Relaxed surfaces of Dy3Al3NiGe2 (P-62m)

Miller indices refer to the conventional cell with roughly a = 6.9 Å, c = 4.1 Å. A slab's termination, or an adsorbate's site, needn't be the most stable one. Unless it was free, the lattice is the bulk crystal's, which may come from another functional.

A (10-10) slab (9 Al, 9 Dy, 6 Ge and 3 Ni atoms), relaxed in r2SCAN:
27
Lattice="4.1603 0 0 0 6.902 0 0 0 32.1136" pbc="T T F"
Dy 2.08 1.366 7.745
Ge 0 3.341 8.069
Al 0 6.086 8.728
Dy 2.08 4.107 10.022
Al 0 1.59 10.074
Ni 2.08 0.007 10.161
Al 0 6.108 11.435
Ge 0 3.449 12.083
Dy 2.08 1.402 12.504
Dy 2.08 4.874 13.627
Ge 0 0.019 14.076
Al 0 2.705 14.695
Dy 2.08 0.701 16.057
Ni 2.08 3.498 16.057
Al 0 5.063 16.057
Al 0 2.705 17.419
Ge 0 0.019 18.038
Dy 2.08 4.874 18.487
Dy 2.08 1.402 19.61
Ge 0 3.449 20.031
Al 0 6.108 20.678
Ni 2.08 0.007 21.953
Al 0 1.59 22.039
Dy 2.08 4.107 22.091
Al 0 6.086 23.385
Ge 0 3.341 24.045
Dy 2.08 1.366 24.368

A (11-20) slab (9 Al, 9 Dy, 6 Ge and 3 Ni atoms), relaxed in r2SCAN with the first 9 atoms held:
27
Lattice="4.1603 0 0 0 11.9546 0 0 0 24.5962" pbc="T T F"
Al 0 5.977 11.121
Dy 2.08 3.568 11.299
Dy 2.08 8.387 11.299
Dy 2.08 0 12.022
Ge 0 1.992 12.69
Ni 2.08 5.977 12.69
Ge 0 9.962 12.69
Al 0 4.618 13.475
Al 0 7.336 13.475
Al 0 0 7.7
Dy 2.08 2.24 7.882
Dy 2.08 9.715 7.882
Dy 2.08 5.977 8.751
Ge 0 3.959 9.099
Ge 0 7.996 9.099
Ni 2.08 0 9.389
Al 0 1.383 10.014
Al 0 10.572 10.014
Al 0 0 14.447
Dy 2.08 2.475 14.762
Dy 2.08 9.479 14.762
Dy 2.08 5.977 15.682
Ni 2.08 0 15.984
Ge 0 3.988 16.108
Ge 0 7.966 16.108
Al 0 1.32 16.727
Al 0 10.635 16.727

A (21-30) slab (15 Al, 15 Dy, 10 Ge and 5 Ni atoms), relaxed in r2SCAN with the first 18 atoms held:
45
Lattice="4.1603 0 0 0 18.261 0 0 0 27.2257" pbc="T T F"
Ni 2.08 6.522 11.751
Dy 2.08 0.526 12.224
Dy 2.08 15.147 12.188
Al 0 8.005 12.264
Ge 0 2.609 12.504
Al 0 12.747 12.469
Al 0 5.335 12.778
Dy 2.08 10.415 13.099
Ge 0 16.957 13.257
Ni 2.08 13.044 14.01
Dy 2.08 3.408 14.448
Dy 2.08 7.048 14.483
Al 0 14.527 14.524
Al 0 1.008 14.728
Ge 0 9.13 14.763
Al 0 11.857 15.037
Dy 2.08 16.936 15.358
Ge 0 5.217 15.516
Dy 2.08 2.113 7.75
Al 0 18.032 8.007
Dy 2.08 15.836 8.582
Ge 0 3.859 8.683
Ni 2.08 0.044 9.632
Dy 2.08 8.447 9.932
Al 0 1.556 10.008
Dy 2.08 12.298 10.14
Ge 0 14.356 10.088
Al 0 6.176 10.163
Al 0 17.081 10.52
Dy 2.08 3.897 10.787
Ge 0 10.358 10.845
Ni 2.08 1.338 16.196
Dy 2.08 9.986 16.723
Al 0 2.774 16.817
Al 0 7.478 16.878
Dy 2.08 13.619 16.924
Ge 0 15.668 16.984
Al 0 0.082 17.268
Dy 2.08 5.085 17.652
Ge 0 11.725 17.739
Ni 2.08 7.76 18.394
Dy 2.08 1.774 18.945
Al 0 9.198 18.87
Ge 0 3.747 19.265
Al 0 6.601 19.363

A (11-21) slab (12 Al, 12 Dy, 8 Ge and 4 Ni atoms), relaxed in r2SCAN with the first 18 atoms held:
36
Lattice="8.0589 0 0 -0.8079 8.0183 0 0 0 24.7565" pbc="T T F"
Ge 7.251 5.048 10.326
Ge 4.295 7.72 10.326
Dy 5.604 2.605 10.583
Dy 2.03 5.837 10.583
Al 2.82 1.092 10.93
Al 0.804 2.915 10.93
Dy 7.133 7.888 11.139
Ni 3.222 3.562 11.654
Al 4.967 5.493 11.774
Ge 7.251 2.077 12.982
Ge 1.34 7.423 12.982
Dy 4.986 0.194 13.24
Dy -0.307 4.98 13.24
Al 4.967 3.467 13.586
Al 2.951 5.29 13.586
Dy 2.03 2.245 13.796
Ni 5.369 5.937 14.31
Al 7.115 7.868 14.43
Ge 5.163 2.626 7.568
Ge 2.095 5.4 7.568
Dy 3.484 0.263 7.907
Dy -0.087 3.493 7.907
Al 6.731 0.567 8.32
Al -0.11 6.754 8.32
Dy 4.96 5.485 8.424
Al 2.826 3.125 8.991
Ni 1.089 1.204 9.115
Ge 4.315 1.829 15.78
Ge 1.387 4.477 15.78
Dy 7.121 2.629 15.927
Dy 1.902 7.349 15.927
Al 7.148 5.877 16.304
Al 5.131 7.701 16.304
Dy 4.227 4.674 16.407
Ni 0.339 0.375 16.594
Al 1.931 2.135 16.923
